Relaxed structures from a DFT study of an O vacancy holding one H in amorphous In-Zn oxide (In:Zn = 1:2)

They can include metastable forms and reference structures, such as a clean host or a free molecule. Learned potentials proposed many of the starting structures, and made any amorphous part.

A periodic cell (HIn24O83Zn48, charge +1), relaxed in HSE06:
156
Lattice="12.6061 0 0 0 12.6061 0 0 0 12.6061" pbc="T T T"
O 4.845 4.636 0.046
Zn 4.84 8.366 0.229
Zn 1.179 11.572 0.317
Zn 4.153 12.579 0.264
O 9.514 5.181 0.371
O 12.466 8.29 0.372
Zn 11.556 6.563 0.53
In 8.077 10.01 0.493
O 10.227 10.322 0.523
Zn 8.158 3.88 0.833
O 12.538 4.938 0.921
In 11.991 1.535 1.008
O 4.263 1.865 1.113
O 6.067 9.625 1.087
Zn 2.551 2.796 1.189
Zn 8.86 0.635 1.479
In 8.623 6.781 1.479
O 7.656 2.226 1.686
O 1.292 1.425 1.795
O 1.916 7.154 1.786
O 7.193 5.344 1.868
O 0.777 10.625 1.893
O 4.82 7.229 2.02
Zn 11.37 10.924 2.041
O 7.926 11.534 1.985
O 10.749 0.169 2.12
O 10.715 2.772 2.113
In 5.097 5.12 2.061
Zn 0.681 8.668 2.124
O 4.062 11.916 2.095
Zn 1.441 5.323 2.151
Zn 5.939 11.352 2.319
O 10.561 6.634 2.41
O 3.024 4.253 2.478
In 11.107 4.636 2.656
O 8.167 8.462 2.66
Zn 2.498 11.092 2.814
Zn 4.34 1.127 2.911
In 6.151 8.463 3.068
Zn 3.21 7.541 3.174
Zn 8.79 10.276 3.319
Zn 10.814 1.46 3.617
O 10.748 9.869 3.579
Zn 1.411 1.114 3.702
In 7.201 2.218 3.663
O 0.271 4.875 3.74
Zn 11.015 7.941 3.737
O 3.003 9.427 3.697
O 5.956 0.611 3.829
O 5.382 4.071 3.878
O 0.382 8.177 4.041
O 5.97 10.315 3.999
O 3.206 1.743 4.389
O 9.106 1.516 4.456
O 1.5 11.793 4.479
O 2.812 6.21 4.636
O 12.427 1.705 4.652
In 3.243 3.99 4.651
Zn 0.855 6.448 4.822
O 10.346 4.321 4.901
O 5.312 7.827 4.952
In 1.363 9.724 5.105
Zn 4.35 9.731 5.145
O 8.827 10.798 5.165
Zn 6.284 11.838 5.161
In 12.368 3.685 5.521
O 7.263 2.948 5.594
Zn 9.224 0.036 5.686
In 6.239 4.704 5.711
O 10.535 7.718 5.653
Zn 9.266 2.999 5.843
Zn 9.635 5.952 5.764
In 10.587 9.899 5.792
Zn 0.144 12.563 5.863
In 3.664 0.621 6.124
O 1.767 3.622 6.138
O 7.715 6.026 6.148
H 7.936 8.812 6.065
In 3.856 6.935 6.329
Zn 6.768 7.833 6.342
O 4.63 11.364 6.297
O 2.803 8.877 6.36
O 4.346 4.722 6.478
O 0.104 5.755 6.495
O 12.506 10.223 6.522
O 10.95 12.526 6.54
O 7.451 12.419 6.57
Zn 7.894 10.364 6.895
O 1.773 0.478 6.961
In 6.979 1.643 7.33
Zn 11.449 7.026 7.316
O 4.875 1.774 7.379
O 11.944 2.807 7.498
O 5.573 7.097 7.624
O 9.035 2.309 7.658
Zn 1.268 2.232 7.76
O 9.982 5.697 7.763
O 9.878 9.961 7.829
In 1.498 5.099 7.907
Zn 10.686 1.211 7.968
Zn 7.983 5.726 8.136
O 6.716 3.97 8.181
O 2.722 6.752 8.159
Zn 2.041 8.703 8.167
Zn 5.112 10.568 8.21
In 4.576 3.705 8.435
Zn 10.986 4.198 8.538
O 6.956 10.092 8.534
O 0.012 8.001 8.554
In 11.91 9.995 8.63
Zn 2.127 12.151 8.645
O 2.502 3.517 8.751
O 3.893 9.163 9.099
O 1.353 10.425 9.187
O 4.024 11.851 9.263
In 4.567 7.256 9.408
Zn 8.726 10.216 9.408
O 1.456 1.136 9.546
O 7.099 1.188 9.478
O 12.599 4.91 9.488
In 7.905 3.127 9.658
O 10.812 0.59 9.832
Zn 5.146 0.675 9.82
O 4.564 5.254 9.957
O 9.814 3.747 10.123
O 7.897 6.014 10.066
Zn 0.029 6.831 10.087
O 4.559 2.462 10.308
Zn 2.631 2.354 10.4
O 10.809 10.022 10.375
Zn 12.597 0.9 10.618
In 3.074 10.343 10.608
Zn 9.6 5.526 11.042
Zn 7.531 7.654 10.982
Zn 10.225 2.118 11.062
Zn 7.531 0.154 11.155
Zn 6.132 5.337 11.208
O 11.055 6.814 11.213
O 8.26 10.957 11.154
O 1.625 6.168 11.271
O 5.679 7.416 11.267
Zn 3.285 5.043 11.447
In 0.368 4.367 11.539
In 10.361 11.729 11.512
O 7.188 3.616 11.59
O 12.009 2.53 11.749
O 5.746 0.443 11.833
Zn 10.835 8.782 11.913
O 2.673 11.911 11.876
O 2.203 3.438 11.952
O 9.178 0.845 12.108
O 3.156 8.876 12.051
In 5.503 2.563 12.229
O 12.234 12.457 12.229
O 8.685 8.114 12.378
Zn 1.74 7.67 12.49
